Relaxed point defects in Zn4Se3S (R3m)

Each is one defect in a periodic cell, named by the atoms that it adds and removes. Nearby atoms may have rearranged, and its site needn't be the most stable one. Unless it was free, the lattice is the bulk crystal's, which may come from another functional.

One Se vacancy (S8Se23Zn32), relaxed in r2SCAN:
63
Lattice="1.9786 -10.2812 0 -9.8931 -3.4271 0 -9.8931 -7.9965 -12.9302" pbc="T T T"
Zn -11.873 -18.265 -12.912
Zn -7.931 -18.266 -12.923
Zn -9.904 -14.857 -12.921
S -15.829 -18.291 -10.616
S -11.883 -18.277 -10.574
S -13.851 -14.859 -10.63
S -9.896 -14.848 -10.581
S -15.829 -11.424 -10.591
S -11.871 -11.412 -10.618
S -7.907 -11.424 -10.599
S -9.896 -7.987 -10.584
Zn -13.861 -17.132 -9.885
Zn -9.904 -17.139 -9.877
Zn -15.818 -13.706 -9.897
Zn -11.892 -13.708 -9.939
Zn -7.897 -13.718 -9.932
Zn -13.851 -10.283 -9.89
Zn -9.89 -10.267 -9.928
Zn -7.913 -6.858 -9.873
Se -11.914 -13.738 -7.453
Se -7.87 -13.735 -7.449
Se -3.971 -13.695 -7.413
Se -13.854 -10.28 -7.428
Se -5.919 -10.27 -7.426
Se -9.884 -10.237 -7.443
Se -11.877 -6.873 -7.412
Se -7.928 -6.854 -7.403
Zn -9.894 -12.571 -7.089
Zn -5.941 -5.707 -6.567
Zn -11.867 -16.022 -6.527
Zn -7.936 -16.014 -6.522
Zn -13.855 -12.543 -6.525
Zn -5.931 -12.536 -6.527
Zn -11.893 -9.15 -6.524
Zn -7.88 -9.136 -6.524
Se -6.119 -12.526 -4.101
Se -1.919 -12.482 -4.098
Se -11.788 -9.3 -4.099
Se -7.952 -9.231 -4.093
Se -3.775 -9.132 -4.101
Se -5.919 -5.719 -4.123
Se -10.021 -5.571 -4.097
Zn -1.402 -8.333 -3.351
Zn -9.942 -14.269 -3.337
Zn -8.426 -11.664 -3.336
Zn -4.027 -11.441 -3.335
Zn -5.875 -8.065 -3.32
Zn -9.914 -7.927 -3.335
Zn -7.931 -4.561 -3.325
Zn -3.867 -4.581 -3.32
Se -7.953 -11.433 -0.885
Se -3.955 -11.43 -0.864
Se -5.933 -8.009 -0.866
Se -1.945 -8.017 -0.897
Se -7.923 -4.562 -0.855
Se -3.949 -4.566 -0.864
Se 0.004 -4.564 -0.863
Se -1.989 -1.099 -0.883
Zn -3.935 -6.869 -0.061
Zn -5.945 -10.305 -0.043
Zn -7.912 -6.849 -0.018
Zn -5.94 -3.429 -0.008
Zn -1.97 -3.403 -0.045
